Relaxed structures: GaSe on PbI2

In the stack, the two sheets are strained by up to about 3% to share a cell.

The stack (Ga26I18Pb9Se26), relaxed in r2SCAN+rVV10:
79
Lattice="13.6097 0 0 -6.8048 11.7863 0 0 0 26.2033" pbc="T T F"
I 0.001 2.618 6.987
I 4.537 2.62 6.987
I 9.073 2.619 6.987
I -2.268 6.546 6.986
I 2.269 6.549 6.984
I 6.806 6.549 6.987
I -4.537 10.477 6.987
I -0.002 10.477 6.986
I 4.536 10.478 6.987
Pb -0.001 0.001 8.878
Pb 4.54 0 8.881
Pb 9.074 0.001 8.884
Pb -2.27 3.932 8.884
Pb 2.268 3.93 8.882
Pb 6.805 3.928 8.886
Pb 0.001 7.858 8.884
Pb 4.535 7.855 8.883
Pb 9.072 7.856 8.881
I 2.265 1.32 10.762
I 6.806 1.316 10.787
I 11.329 1.304 10.775
I -0.006 5.242 10.787
I 4.537 5.24 10.788
I 9.077 5.234 10.788
I -2.257 9.17 10.777
I 2.267 9.162 10.789
I 6.81 9.156 10.766
Se 8.691 2.588 14.441
Se 5.025 3.489 14.449
Se -2.308 5.308 14.442
Se 7.634 6.219 14.446
Se 3.974 7.128 14.446
Se 0.305 8.029 14.44
Se 2.93 10.754 14.447
Se 2.404 0.765 14.478
Se 12.357 1.683 14.464
Se 1.362 4.398 14.452
Se -3.365 8.931 14.46
Se 6.589 9.847 14.473
Se -0.739 11.647 14.451
Ga 0.304 0.168 15.619
Ga 10.255 1.075 15.608
Ga 6.6 1.979 15.602
Ga 2.929 2.891 15.608
Ga -0.74 3.801 15.606
Ga 9.21 4.704 15.601
Ga 5.547 5.615 15.602
Ga 1.878 6.524 15.601
Ga -1.785 7.422 15.604
Ga 8.159 8.327 15.611
Ga 4.491 9.241 15.611
Ga 0.837 10.142 15.605
Ga -2.827 11.041 15.613
Ga 0.308 0.168 18.044
Ga 10.256 1.076 18.045
Ga 6.596 1.982 18.039
Ga 2.927 2.889 18.04
Ga -0.739 3.798 18.041
Ga 9.208 4.703 18.039
Ga 5.546 5.611 18.039
Ga 1.88 6.52 18.039
Ga -1.784 7.423 18.039
Ga 8.16 8.33 18.041
Ga 4.496 9.239 18.045
Ga 0.836 10.143 18.043
Ga -2.831 11.046 18.042
Se 2.404 0.774 19.193
Se 12.349 1.682 19.195
Se 8.687 2.59 19.194
Se 5.023 3.494 19.191
Se 1.357 4.402 19.191
Se -2.309 5.309 19.193
Se 7.639 6.213 19.193
Se 3.974 7.121 19.193
Se 0.308 8.028 19.193
Se -3.355 8.932 19.194
Se 6.592 9.839 19.195
Se 2.927 10.748 19.199
Se -0.736 11.654 19.193
